V3Cr3W2 (C2)

V3Cr3W2 was derived from V3W (Immm; itself a constructed crystal) by replacing 50% of the V by Cr in an ordered pattern.

We optimised the atoms and lattice with plane-wave r2SCAN in VASP, keeping the symmetry. We then ran RPA@r2SCAN (VASP) on the result. For comparison we relaxed it with PBEsol (VASP).

Computing times, on virtual CPUs of a shared Intel Xeon server
Method | k-points | One run
r2SCAN (VASP) | 9×9×8 | not given
r2SCAN (GPAW) | 9×9×8 | 11 min on 8 CPUs
PBEsol (VASP) | 9×9×8 | not given
TM (VASP) | 9×9×8 | not given
RPA@r2SCAN (VASP) | n/a | not given
One run is the wall time to compute the 8-atom cell from scratch, at fixed geometry with those k-points, plus any analysis of its bands, orbitals and charges, which differs between methods. The RPA's time for a cell covers about twenty starts of its program, on the primitive cell and several k-meshes, which count as one run.

The properties listed below are for a state with no moment on Cr. The RPA's numerical error is about 5 meV per atom in a crystal with a clear gap and 15 in one without, or at times three times that, so it doesn't resolve smaller differences. Its formation energies count from magnetic elements whose own energies can be 0.1 to 0.2 eV per atom off. The density of states is a broadened average over interpolated bands, and can be 20% or more from the value at the Fermi level itself. A review of the runs doubts the formation energy from r2SCAN (VASP), as the reference from which the result counts may be unsound.

The crystal is monoclinic (C2). Its primitive cell in JSON:
{"lattice_angstrom": [[-1.4917, -2.1058, -4.2007], [1.4917, 2.1058, -4.2007], [2.9755, -4.206, 0.0]], "species": ["V", "V", "V", "Cr", "Cr", "Cr", "W", "W"], "fractional": [[0.9944, 0.9944, 0.0], [0.4987, 0.9947, 0.7482], [0.9947, 0.4987, 0.2518], [0.4964, 0.4964, 0.5], [0.005, 0.5018, 0.7486], [0.5018, 0.005, 0.2514], [0.0047, 0.0047, 0.5], [0.5043, 0.5043, 0.0]]}

At 0 K, the machine-learned potential SevenNet-l3i5 finds no imaginary vibration in a supercell of 64 atoms. In r2SCAN it is unstable against its elements. In RPA@r2SCAN (VASP), at the r2SCAN geometry, this crystal's energy of mixing from V3W and Cr3W in the Immm structure is −56.5 meV/atom. Between two structures, the frozen 4f shell of W can add up to 5 meV per atom for each 1% by which their volumes differ.

Method | Formation energy (eV/atom) | Volume per atom (Å³) | Density of states within 0.4 eV of E_F (states/eV per atom)
r2SCAN | 0.056 | 13.17 | 0.71
PBEsol | −0.048 | 12.94 | 0.72
RPA@r2SCAN | −0.041 | n/a | n/a

It has no band gap in r2SCAN, and the states at the Fermi level are mainly V d and Cr d.